Relaxed crystal structures

KFeO2 (P3121), relaxed in r2SCAN+U:
{"group": "P3_121", "cell": {"a": 5.793, "c": 6.578}, "sites": [["Fe", "3a", 0.4485, 0, "1/3"], ["K", "3b", 0.3466, 0, "5/6"], ["O", "6c", 0.436, 0.2751, 0.1949]]}

KFeO2 (P3121), relaxed in HSE06:
{"group": "P3_121", "cell": {"a": 5.798, "c": 6.574}, "sites": [["Fe", "3a", 0.451, 0, "1/3"], ["K", "3b", 0.3467, 0, "5/6"], ["O", "6c", 0.4375, 0.2724, 0.1932]]}

KFeO2 (R32), relaxed in r2SCAN+U:
{"group": "R32", "cell": {"a": 5.567, "c": 14.461}, "sites": [["Fe", "6c", 0, 0, 0.3721], ["K", "6c", 0, 0, 0.1232], ["O", "3b", 0, 0, 0.5], ["O", "9d", 0.3627, 0, 0]]}
